Relaxed structures: Fm-3m LaS(100) on Pm-3m ScPt3(100)

1 cell of LaS(100) on 1 of ScPt3(100), with [01-1] along [010]; the film is strained by −4.2% and −4.2% in the plane and +1.2% along its normal. The learned potential PET-MAD placed the film on the substrate, for up to three pairs of terminations. DFT then relaxed up to 6 Å on each side of the interface, with the rest of the substrate held and the rest of the film rigid, and the same atoms of each slab alone.

The interface (4 La, 9 Pt, 4 S and 3 Sc atoms), relaxed in r2SCAN+rVV10:
20
Lattice="3.9734 0 0 0 3.9734 0 0 0 35.84" pbc="T T F"
Sc 0 3.972 6.825
Pt 1.984 1.986 6.9
Pt 1.986 0.001 8.845
Pt 0.001 1.986 8.845
Pt 1.987 1.988 10.843
Sc 3.971 3.972 10.841
Pt 0 1.986 12.834
Pt 1.986 3.973 12.834
Pt 1.987 1.986 14.847
Sc 0 3.972 14.776
Pt 0 1.985 16.777
Pt 1.987 3.972 16.777
La 0.004 3.965 19.058
S 1.991 1.978 20.093
La 1.994 1.974 22.927
S 0.007 3.961 22.893
S 1.994 1.975 25.881
La 0.008 3.96 25.885
La 1.995 1.976 28.726
S 0.009 3.963 29.012

The strained slab of Fm-3m LaS(100) alone (4 La and 4 S atoms), relaxed in r2SCAN+rVV10:
8
Lattice="3.9734 0 0 0 3.9734 0 0 0 22.4" pbc="T T F"
S 1.998 1.971 6.622
La 0.011 3.958 6.947
La 1.998 1.969 9.743
S 0.011 3.955 9.765
S 1.999 1.967 12.668
La 0.012 3.952 12.671
La 1.999 1.968 15.513
S 0.013 3.956 15.799

The interface (4 La, 9 Pt, 4 S and 3 Sc atoms), relaxed in r2SCAN+rVV10:
20
Lattice="3.9734 0 0 0 3.9734 0 0 0 35.84" pbc="T T F"
Pt 0 1.985 7.011
Pt 1.986 3.972 7.011
Sc 0.002 0 8.865
Pt 1.986 1.986 8.927
Pt 0 1.986 10.89
Pt 1.986 3.973 10.89
Pt 1.987 1.986 12.865
Sc 0 3.972 12.857
Pt 0 1.985 14.855
Pt 1.987 3.972 14.855
Pt 1.987 1.985 16.773
Sc 0.001 3.972 16.857
La 1.989 1.984 19.517
S 0.002 3.971 19.901
S 1.99 1.984 22.654
La 0.003 3.97 22.846
La 1.991 1.983 25.719
S 0.003 3.971 25.715
La 0.004 3.973 28.56
S 1.991 1.987 28.846
